Relaxed crystal structures

MgAgSb (P-62m), relaxed in r2SCAN:
{"group": "P-62m", "cell": {"a": 7.378, "c": 4.289}, "sites": [["Mg", "3g", 0.5959, 0, 0.5], ["Ag", "3f", 0.2564, 0, 0], ["Sb", "1b", 0, 0, 0.5], ["Sb", "2c", "1/3", "2/3", 0]]}

MgAgSb (P4/mmm), relaxed in r2SCAN:
{"group": "P4/mmm", "cell": {"a": 4.318, "c": 14.373}, "sites": [["Mg", "1a", 0, 0, 0], ["Sb", "1c", 0.5, 0.5, 0], ["Ag", "4i", 0, 0.5, 0.1518], ["Sb", "2g", 0, 0, 0.2825], ["Mg", "2h", 0.5, 0.5, 0.3062], ["Mg", "1b", 0, 0, 0.5], ["Sb", "1d", 0.5, 0.5, 0.5]]}

MgAgSb (P4/nmm), relaxed in r2SCAN:
{"group": "P4/nmm", "origin": 2, "cell": {"a": 4.264, "c": 22.167}, "sites": [["Ag", "2a", 0.75, 0.25, 0], ["Ag", "4f", 0.75, 0.25, 0.1997], ["Mg", "2c", 0.25, 0.25, 0.1024], ["Sb", "2c", 0.25, 0.25, 0.2867], ["Mg", "2c", 0.25, 0.25, 0.4442], ["Sb", "2c", 0.25, 0.25, 0.575], ["Mg", "2c", 0.25, 0.25, 0.7004], ["Sb", "2c", 0.25, 0.25, 0.9022]]}

MgAgSb (Cmcm), relaxed in r2SCAN:
{"group": "Cmcm", "cell": {"a": 4.325, "b": 30.51, "c": 4.157}, "sites": [["Ag", "4c", 0, 0.0317, 0.25], ["Ag", "4c", 0, 0.4666, 0.25], ["Sb", "4c", 0, 0.9034, 0.25], ["Mg", "4c", 0, 0.604, 0.25], ["Sb", "4c", 0, 0.6957, 0.25], ["Mg", "4c", 0, 0.7914, 0.25]]}

MgAgSb (P4/nmm), relaxed in r2SCAN:
{"group": "P4/nmm", "origin": 2, "cell": {"a": 4.195, "c": 23.387}, "sites": [["Ag", "2c", 0.25, 0.25, 0.001], ["Ag", "4f", 0.75, 0.25, 0.0856], ["Sb", "2c", 0.25, 0.25, 0.1715], ["Mg", "2c", 0.25, 0.25, 0.3167], ["Sb", "2c", 0.25, 0.25, 0.4422], ["Mg", "2c", 0.25, 0.25, 0.5703], ["Sb", "2c", 0.25, 0.25, 0.6958], ["Mg", "2c", 0.25, 0.25, 0.8169]]}

MgAgSb (C2/m), relaxed in r2SCAN:
{"group": "C2/m", "cell": {"a": 5.983, "b": 6.049, "c": 22.721, "beta": 96.13}, "sites": [["Ag", "4i", 0.2502, 0, 0.0008], ["Ag", "8j", 0.0347, 0.2502, 0.0864], ["Sb", "4i", 0.3193, 0, 0.1726], ["Mg", "4i", 0.3842, 0, 0.3126], ["Sb", "4i", 0.3418, 0, 0.446], ["Mg", "4i", 0.1633, 0, 0.5665], ["Sb", "4i", 0.1191, 0, 0.691], ["Mg", "4i", 0.1766, 0, 0.816]]}

MgAgSb (P-1), relaxed in r2SCAN:
{"group": "P-1", "cell": {"a": 4.444, "b": 3.622, "c": 35.413, "alpha": 93.33, "beta": 91.99, "gamma": 90.02}, "sites": [["Ag", "2i", 0.9977, 0.2649, 0.0306], ["Ag", "2i", 0.4912, 0.7651, 0.031], ["Ag", "2i", 0.9881, 0.7936, 0.0918], ["Ag", "2i", 0.4819, 0.2967, 0.0928], ["Sb", "2i", 0.9167, 0.3147, 0.156], ["Mg", "2i", 0.4196, 0.8262, 0.1752], ["Mg", "2i", 0.9349, 0.3727, 0.2757], ["Sb", "2i", 0.4294, 0.8617, 0.2563], ["Sb", "2i", 0.9569, 0.4203, 0.3589], ["Mg", "2i", 0.4514, 0.9088, 0.3384], ["Mg", "2i", 0.9914, 0.4653, 0.439], ["Sb", "2i", 0.4967, 0.9773, 0.4601]]}
